Relaxed point defects in PtSi64 (R-3m)

Each is one defect in a periodic cell, named by the atoms that it adds and removes. Nearby atoms may have rearranged, and its site needn't be the most stable one. Unless it was free, the lattice is the bulk crystal's, which may come from another functional.

One interstitial Fe atom (FePtSi64, charge +1, atomic moments summing to 2.5 μB), loosely relaxed in r2SCAN:
66
Lattice="7.7282 4.4619 6.3065 -7.7282 4.4619 6.3065 0 -8.9238 6.3065" pbc="T T T"
Si 0.011 -2.256 2.76
Si -1.957 1.111 2.805
Si 1.963 1.136 2.805
Si 0.008 -0.006 3.51
Si 0.083 -6.589 5.848
Si 5.676 3.271 5.844
Si 1.951 -3.33 5.894
Si -1.935 -3.249 5.874
Si -3.856 -0.004 5.937
Si 0.007 0.009 5.874
Si 3.87 -0.005 5.929
Si -5.669 3.261 5.889
Si -1.921 3.344 5.922
Si 1.937 3.352 5.932
Fe -1.956 -5.53 6.308
Pt -7.713 4.44 6.302
Si -1.912 -1.076 6.739
Si 1.921 -1.106 6.677
Si 0.005 2.226 6.683
Si 0.052 -4.384 6.799
Si -3.803 2.206 6.771
Si 3.82 2.203 6.753
Si 3.853 -4.47 9.03
Si -5.786 -1.105 9.026
Si 1.921 -1.115 9.033
Si 5.807 -1.106 9.046
Si -0.002 2.223 9.041
Si -1.94 5.571 9.037
Si -3.869 -4.457 9.086
Si 0.009 -4.454 9.146
Si -1.92 -1.11 9.095
Si -3.855 2.235 9.12
Si 3.865 2.242 9.096
Si 1.948 5.575 9.071
Si -3.87 -2.223 9.825
Si 3.857 -2.233 9.775
Si 1.926 1.109 9.826
Si 5.798 1.123 9.835
Si -0.005 4.457 9.801
Si -1.942 -5.58 9.873
Si 1.948 -5.569 9.89
Si 0.009 -2.217 9.887
Si -5.798 1.103 9.851
Si -1.921 1.117 9.88
Si -3.851 4.468 9.884
Si 3.854 4.461 9.893
Si 3.777 -2.236 12.122
Si -0.004 4.399 12.15
Si -3.814 -2.207 12.168
Si 0.001 -2.215 12.243
Si -1.925 1.11 12.239
Si 1.892 1.121 12.182
Si -1.926 -3.354 12.992
Si 1.913 -3.351 13.028
Si -3.867 -0.001 12.988
Si -0.006 -0.001 13.046
Si 3.785 0.053 13.047
Si -1.933 3.338 12.997
Si 1.937 3.341 12.982
Si 0.015 6.543 13.032
Si 5.67 -3.364 13.073
Si -5.668 -3.279 13.076
Si 0.005 -0.005 15.411
Si -1.962 -1.13 16.115
Si 0.021 2.255 16.116
Si 1.951 -1.134 16.161

One interstitial Fe atom (FePtSi64, charge +3, atomic moments summing to 2.6 μB), loosely relaxed in r2SCAN:
66
Lattice="7.7282 4.4619 6.3065 -7.7282 4.4619 6.3065 0 -8.9238 6.3065" pbc="T T T"
Si 0.02 -2.257 2.79
Si -1.956 1.122 2.833
Si 1.951 1.131 2.828
Si 0.002 -0.007 3.526
Si 0.043 -6.604 5.82
Si 5.707 3.259 5.809
Si 1.957 -3.322 5.89
Si -1.954 -3.221 5.871
Si -3.873 0.01 5.926
Si 0.013 0.014 5.883
Si 3.865 0.005 5.926
Si -5.687 3.175 5.853
Si -1.897 3.357 5.922
Si 1.949 3.356 5.931
Fe -1.966 -5.513 6.307
Pt -7.707 4.426 6.305
Si 1.923 -1.104 6.686
Si 0.018 2.228 6.689
Si 0.074 -4.39 6.811
Si -1.909 -1.041 6.753
Si -3.768 2.229 6.783
Si 3.842 2.216 6.76
Si 3.846 -4.477 9.024
Si -5.788 -1.1 9.034
Si 1.914 -1.113 9.035
Si 5.791 -1.107 9.04
Si -0.006 2.221 9.04
Si -1.946 5.565 9.032
Si -3.859 -4.46 9.09
Si -1.925 -1.11 9.101
Si -3.854 2.238 9.124
Si 3.867 2.246 9.102
Si 1.941 5.564 9.065
Si 0.015 -4.454 9.152
Si -3.874 -2.225 9.817
Si 3.856 -2.24 9.768
Si 1.929 1.112 9.82
Si 5.795 1.117 9.83
Si -0.007 4.456 9.796
Si -1.931 -5.569 9.881
Si 1.957 -5.565 9.896
Si 0.01 -2.211 9.887
Si -5.785 1.102 9.856
Si -1.916 1.119 9.881
Si -3.843 4.47 9.887
Si 3.85 4.465 9.886
Si 3.771 -2.261 12.109
Si -0.044 4.382 12.138
Si -3.835 -2.221 12.16
Si -0.002 -2.213 12.236
Si -1.934 1.103 12.232
Si 1.86 1.136 12.168
Si 1.903 -3.351 13.031
Si -1.931 -3.346 12.994
Si -3.874 -0.011 12.988
Si -0.014 -0.002 13.039
Si 3.772 0.082 13.048
Si -1.956 3.325 12.998
Si 1.933 3.36 12.993
Si -5.674 -3.309 13.111
Si 5.7 -3.338 13.103
Si 0.102 6.514 13.068
Si 0.009 -0.001 15.397
Si -1.949 -1.125 16.091
Si 1.949 -1.144 16.13
Si 0.009 2.259 16.088

One interstitial Ni atom (NiPtSi64, charge +2, atomic moments summing to 1.1 μB), loosely relaxed in r2SCAN:
66
Lattice="7.7282 4.4619 6.3065 -7.7282 4.4619 6.3065 0 -8.9238 6.3065" pbc="T T T"
Si -0.022 -2.276 2.794
Si -1.981 1.13 2.795
Si 1.958 1.05 2.889
Si -0.045 -0.032 3.543
Si -0.308 -6.52 5.792
Si -1.97 -3.366 5.936
Si 1.959 -3.312 5.915
Si -3.884 -0.019 5.923
Si -0.032 -0.018 5.905
Si 3.863 0.008 5.936
Si -5.755 3.23 5.876
Si -1.952 3.349 5.94
Si 1.892 3.315 5.93
Si 5.733 3.32 5.89
Pt 0.087 -8.748 6.529
Si 0.031 -4.386 6.707
Si -1.95 -1.129 6.709
Si 1.918 -1.091 6.684
Si -0.036 2.204 6.698
Si 3.833 2.22 6.738
Si -3.842 2.202 6.752
Ni 0.805 -6.317 7.866
Si 3.872 -4.463 9.046
Si 1.927 -1.111 9.04
Si 5.779 -1.113 9.037
Si -1.929 5.594 9.044
Si 1.924 5.556 9.048
Si -3.886 -4.476 9.065
Si -0.047 -4.492 9.125
Si -5.8 -1.099 9.063
Si -1.936 -1.13 9.061
Si -3.867 2.213 9.101
Si -0.016 2.216 9.06
Si 3.849 2.221 9.103
Si -3.877 -2.241 9.811
Si 0.01 -2.232 9.833
Si 3.852 -2.234 9.804
Si -0.012 4.455 9.815
Si -1.984 -5.585 9.896
Si 1.966 -5.572 9.861
Si -5.805 1.113 9.871
Si -1.93 1.094 9.867
Si 1.91 1.109 9.859
Si 5.778 1.087 9.874
Si -3.799 4.443 9.884
Si 3.834 4.448 9.875
Si -3.788 -2.177 12.158
Si -0.008 -2.235 12.203
Si 3.739 -2.214 12.151
Si -1.918 1.11 12.224
Si 1.915 1.117 12.223
Si -0.019 4.423 12.17
Si 1.883 -3.369 12.987
Si -1.922 -3.342 12.993
Si -3.859 0.019 13
Si -0.002 -0.013 13.012
Si 3.833 -0.014 13.014
Si -1.94 3.338 12.988
Si 1.915 3.349 13.008
Si -5.488 -3.397 13.126
Si 5.587 -3.303 13.059
Si -0.038 6.603 13.053
Si -0.009 -0.017 15.38
Si 1.924 -1.14 16.133
Si -0.009 2.241 16.087
Si -1.944 -1.117 16.154

One interstitial Ni atom (NiPtSi64, charge +4), relaxed in r2SCAN:
66
Lattice="7.7282 4.4619 6.3065 -7.7282 4.4619 6.3065 0 -8.9238 6.3065" pbc="T T T"
Si -0.026 -2.263 2.814
Si -1.98 1.097 2.81
Si 1.87 1.11 2.825
Si -0.048 -0.025 3.556
Si -5.768 3.016 5.811
Si -0.139 -6.555 5.935
Si -2.021 -3.358 5.93
Si 1.971 -3.298 5.902
Si -3.896 -0.02 5.933
Si -0.021 -0.028 5.918
Si 3.854 0.016 5.924
Si -1.936 3.342 5.929
Si 5.688 3.278 5.862
Si 1.88 3.315 5.98
Si 0.016 -4.253 6.75
Si -1.946 -1.117 6.723
Si 1.931 -1.089 6.698
Si -0.041 2.186 6.709
Si -3.808 2.212 6.772
Si 3.82 2.208 6.768
Ni 1.165 -5.901 7.802
Si 3.874 -4.452 9.045
Si 1.908 5.531 9.032
Si -1.947 5.576 9.034
Si -3.88 -4.485 9.065
Si -5.798 -1.105 9.072
Si -1.957 -1.118 9.078
Si 1.932 -1.117 9.06
Si 5.781 -1.105 9.056
Si -3.892 2.246 9.118
Si -0.032 2.206 9.077
Si 3.835 2.225 9.134
Si -0.07 -4.459 9.179
Si -3.878 -2.258 9.814
Si 3.87 -2.233 9.816
Si -0.024 4.446 9.811
Si -1.982 -5.607 9.88
Si 1.987 -5.522 9.923
Si 0.005 -2.198 9.859
Si -5.808 1.111 9.854
Si -1.954 1.11 9.877
Si 1.906 1.1 9.864
Si 5.776 1.096 9.868
Si -3.857 4.494 9.853
Si 3.824 4.453 9.877
Si 3.81 -2.255 12.167
Si -3.829 -2.248 12.165
Si -0.012 -2.221 12.236
Si -1.952 1.092 12.237
Si 1.903 1.097 12.231
Si -0.035 4.377 12.169
Si -1.922 -3.361 12.986
Si 1.905 -3.36 12.974
Si -3.892 -0.038 12.997
Si -0.019 0.005 13.036
Si 3.83 -0.047 13.015
Si -1.957 3.316 12.991
Si 1.92 3.327 13.013
Si -5.708 -3.293 13.063
Si 5.713 -3.301 13.079
Si -0.042 6.54 13.079
Si -0.012 0.004 15.415
Si 1.931 -1.166 16.087
Si -1.95 -1.135 16.126
Si 0.001 2.274 16.155
Pt 0.099 -0.02 18.708

One interstitial Ni atom (NiPtSi64, charge -2, atomic moments summing to 0.4 μB), loosely relaxed in r2SCAN:
66
Lattice="7.7282 4.4619 6.3065 -7.7282 4.4619 6.3065 0 -8.9238 6.3065" pbc="T T T"
Si 0.016 -2.271 2.79
Si -1.967 1.056 2.839
Si 1.957 1.136 2.783
Si 0.017 -0.038 3.556
Si 0.299 -6.5 5.807
Si 1.956 -3.361 5.937
Si -1.94 -3.305 5.907
Si -3.869 0.005 5.944
Si 0.035 -0.013 5.908
Si 3.876 -0.022 5.931
Si -5.669 3.336 5.872
Si -1.901 3.328 5.918
Si 5.698 3.254 5.888
Si 1.959 3.356 5.936
Si -0.019 -4.368 6.744
Si -1.931 -1.093 6.695
Si 1.946 -1.133 6.704
Si 0.026 2.215 6.698
Si -3.827 2.213 6.761
Si 3.826 2.181 6.758
Ni -0.757 -6.299 7.843
Si -3.844 -4.468 9.049
Si -5.786 -1.117 9.048
Si 5.794 -1.103 9.05
Si -1.936 5.552 9.044
Si 1.941 5.587 9.041
Si 0.033 -4.471 9.123
Si 3.875 -4.479 9.056
Si -1.931 -1.107 9.054
Si 1.928 -1.13 9.054
Si -3.861 2.223 9.113
Si 0.017 2.215 9.056
Si 3.866 2.221 9.101
Si -3.864 -2.247 9.831
Si 3.86 -2.245 9.82
Si 0.004 4.451 9.822
Si -1.952 -5.602 9.865
Si 1.954 -5.576 9.898
Si -0.018 -2.235 9.869
Si -5.8 1.086 9.888
Si -1.924 1.11 9.868
Si 1.928 1.091 9.873
Si 5.793 1.11 9.871
Si 3.814 4.445 9.904
Si -3.872 4.454 9.887
Si -3.748 -2.22 12.177
Si 0.025 -2.226 12.226
Si 3.855 -2.196 12.164
Si -1.913 1.116 12.227
Si 1.937 1.117 12.233
Si 0.021 4.45 12.176
Pt 7.704 -4.374 12.525
Si -1.88 -3.371 13
Si 1.952 -3.335 12.993
Si -3.843 -0.016 13.012
Si -0.001 -0.01 13.041
Si 3.874 0.009 13.003
Si -1.917 3.349 13.004
Si 1.933 3.343 13.008
Si 5.581 -3.407 13.107
Si -5.615 -3.299 13.05
Si -0.007 6.616 13.057
Si -0.002 -0.015 15.405
Si -1.959 -1.16 16.147
Si 1.96 -1.123 16.142
Si -0.008 2.245 16.119

One interstitial Ni atom (NiPtSi64, charge -1, atomic moments summing to 0.2 μB), loosely relaxed in r2SCAN:
66
Lattice="7.7282 4.4619 6.3065 -7.7282 4.4619 6.3065 0 -8.9238 6.3065" pbc="T T T"
Si 0.002 -2.248 2.77
Si -1.955 1.111 2.794
Si 1.952 1.13 2.805
Si -0.003 -0.005 3.54
Si 0.064 -6.521 5.879
Si -1.931 -3.327 5.92
Si 1.947 -3.331 5.909
Si -3.852 -0.016 5.95
Si -0.006 -0.006 5.907
Si 3.864 -0.012 5.942
Si 5.676 3.222 5.861
Si -5.659 3.307 5.923
Si -1.921 3.349 5.912
Si 1.926 3.36 5.948
Ni -1.915 -5.583 6.667
Si -1.931 -1.128 6.742
Si 1.92 -1.11 6.702
Si -0.005 2.225 6.7
Si 0.041 -4.364 6.816
Si -3.807 2.194 6.772
Si 3.801 2.196 6.772
Si 3.851 -4.467 9.048
Si -5.79 -1.109 9.041
Si -1.942 5.56 9.035
Si -3.866 -4.453 9.066
Si -1.922 -1.115 9.105
Si 1.929 -1.117 9.059
Si 5.804 -1.101 9.068
Si -3.853 2.232 9.127
Si -0.003 2.228 9.057
Si 3.871 2.238 9.121
Si 1.953 5.583 9.079
Si 0.025 -4.438 9.16
Si -1.939 -5.58 9.846
Si 3.861 -2.236 9.824
Si -0.002 4.463 9.83
Si 1.946 -5.574 9.909
Si -3.877 -2.231 9.855
Si 0.01 -2.212 9.918
Si -5.804 1.104 9.86
Si -1.922 1.115 9.896
Si 1.919 1.11 9.851
Si 5.801 1.119 9.88
Si -3.859 4.467 9.894
Si 3.859 4.464 9.909
Si -3.835 -2.21 12.208
Si 3.827 -2.204 12.171
Si 1.904 1.123 12.21
Si 0.009 4.439 12.189
Si 0.007 -2.218 12.265
Si -1.922 1.114 12.253
Si -1.93 -3.353 12.998
Si 1.938 -3.335 13.028
Si -3.866 0.004 13.008
Si 3.8 0.032 13.031
Si -1.928 3.347 13.016
Si 1.932 3.344 13
Si -0.008 6.607 13.042
Si 5.649 -3.4 13.08
Si -5.706 -3.31 13.076
Si -0.006 -0.004 13.069
Si 0.005 0.003 15.45
Si -1.973 -1.152 16.123
Si 1.963 -1.127 16.189
Si 0.013 2.267 16.155
Pt -0.044 0.042 18.642

One interstitial Ni atom (NiPtSi64, charge +1, atomic moments summing to 0.5 μB), loosely relaxed in r2SCAN:
66
Lattice="7.7282 4.4619 6.3065 -7.7282 4.4619 6.3065 0 -8.9238 6.3065" pbc="T T T"
Si 0.008 -2.252 2.789
Si -1.956 1.105 2.824
Si 1.947 1.128 2.813
Si 0.002 -0.008 3.544
Si 5.685 3.224 5.847
Si 0.025 -6.541 5.863
Si -1.95 -3.302 5.904
Si 1.95 -3.327 5.91
Si 0.001 -0.004 5.906
Si 3.863 -0.004 5.939
Si -5.676 3.258 5.902
Si -1.916 3.347 5.92
Si 1.935 3.364 5.946
Si -3.861 -0.008 5.951
Ni -1.923 -5.543 6.608
Si 1.923 -1.109 6.705
Si 0.005 2.223 6.696
Si 0.05 -4.364 6.815
Si -1.918 -1.106 6.752
Si -3.792 2.211 6.785
Si 3.812 2.204 6.773
Si -5.79 -1.107 9.047
Si -1.941 5.559 9.042
Si -3.864 -4.454 9.08
Si 3.849 -4.466 9.05
Si -1.924 -1.114 9.107
Si 1.925 -1.118 9.061
Si 5.798 -1.104 9.06
Si -3.856 2.234 9.134
Si -0.005 2.225 9.055
Si 3.869 2.239 9.118
Si 1.944 5.573 9.077
Si 0.018 -4.448 9.158
Si -3.873 -2.226 9.845
Si 3.865 -2.233 9.817
Si 1.925 1.111 9.844
Si -0.002 4.459 9.823
Si -1.937 -5.579 9.867
Si 1.95 -5.573 9.905
Si 0.008 -2.213 9.909
Si -5.797 1.103 9.869
Si -1.92 1.115 9.894
Si 5.798 1.115 9.865
Si -3.857 4.47 9.893
Si 3.85 4.461 9.908
Si -3.837 -2.215 12.192
Si 3.826 -2.221 12.162
Si 1.892 1.117 12.198
Si -0.012 4.412 12.173
Si 0.004 -2.216 12.262
Si -1.926 1.111 12.253
Si -1.931 -3.353 12.998
Si 1.934 -3.332 13.034
Si -3.87 -0.001 13.007
Si 3.803 0.055 13.037
Si -1.941 3.341 13.014
Si 1.936 3.343 13.004
Si 5.671 -3.359 13.103
Si -5.716 -3.279 13.087
Si -0.005 0.001 13.061
Si 0.046 6.57 13.062
Si 0.002 0.001 15.429
Si -1.965 -1.141 16.118
Si 0.007 2.267 16.134
Si 1.956 -1.134 16.167
Pt -0.033 0.01 18.757

One interstitial Ni atom (NiPtSi64, charge +3, atomic moments summing to 0.5 μB), relaxed in r2SCAN:
66
Lattice="7.7282 4.4619 6.3065 -7.7282 4.4619 6.3065 0 -8.9238 6.3065" pbc="T T T"
Si -0.022 -2.266 2.806
Si -1.975 1.104 2.803
Si 1.888 1.096 2.804
Si -0.042 -0.024 3.547
Si -5.767 3.026 5.811
Si -0.129 -6.548 5.938
Si -2.019 -3.366 5.914
Si 1.965 -3.294 5.906
Si -3.897 -0.013 5.933
Si -0.025 -0.029 5.907
Si 3.86 0.017 5.928
Si -1.934 3.343 5.925
Si 5.686 3.27 5.86
Si 1.88 3.309 5.958
Si -1.949 -1.123 6.722
Si 1.929 -1.083 6.699
Si -0.042 2.185 6.708
Si 0.007 -4.242 6.77
Si -3.809 2.221 6.78
Si 3.814 2.213 6.773
Ni 1.19 -5.901 7.786
Si 3.868 -4.454 9.045
Si 1.912 5.528 9.023
Si -1.944 5.573 9.032
Si -3.88 -4.487 9.063
Si -5.799 -1.105 9.07
Si -1.953 -1.125 9.075
Si 1.931 -1.11 9.057
Si 5.783 -1.111 9.051
Si -3.888 2.248 9.124
Si -0.029 2.204 9.07
Si 3.84 2.23 9.13
Si -0.068 -4.442 9.162
Si -3.882 -2.256 9.818
Si 3.864 -2.231 9.818
Si -0.023 4.443 9.812
Si -1.977 -5.599 9.882
Si 1.975 -5.528 9.917
Si 0.008 -2.189 9.879
Si -5.808 1.111 9.863
Si -1.952 1.105 9.88
Si 1.907 1.106 9.869
Si 5.774 1.094 9.864
Si -3.852 4.497 9.872
Si 3.828 4.459 9.881
Si -3.837 -2.254 12.166
Si 3.804 -2.259 12.167
Si -0.009 -2.215 12.243
Si -1.953 1.085 12.237
Si 1.904 1.1 12.232
Si -0.04 4.374 12.166
Si -1.925 -3.358 12.988
Si 1.901 -3.37 12.977
Si -3.9 -0.04 13
Si 3.827 -0.046 13.018
Si -1.961 3.31 12.997
Si 1.915 3.331 13.017
Si -5.707 -3.324 13.067
Si 5.714 -3.287 13.076
Si -0.019 0.008 13.052
Si -0.031 6.535 13.076
Si -0.011 0.007 15.428
Si 1.932 -1.175 16.093
Si -1.956 -1.136 16.128
Si -0.002 2.281 16.173
Pt 0.078 -0.023 18.694
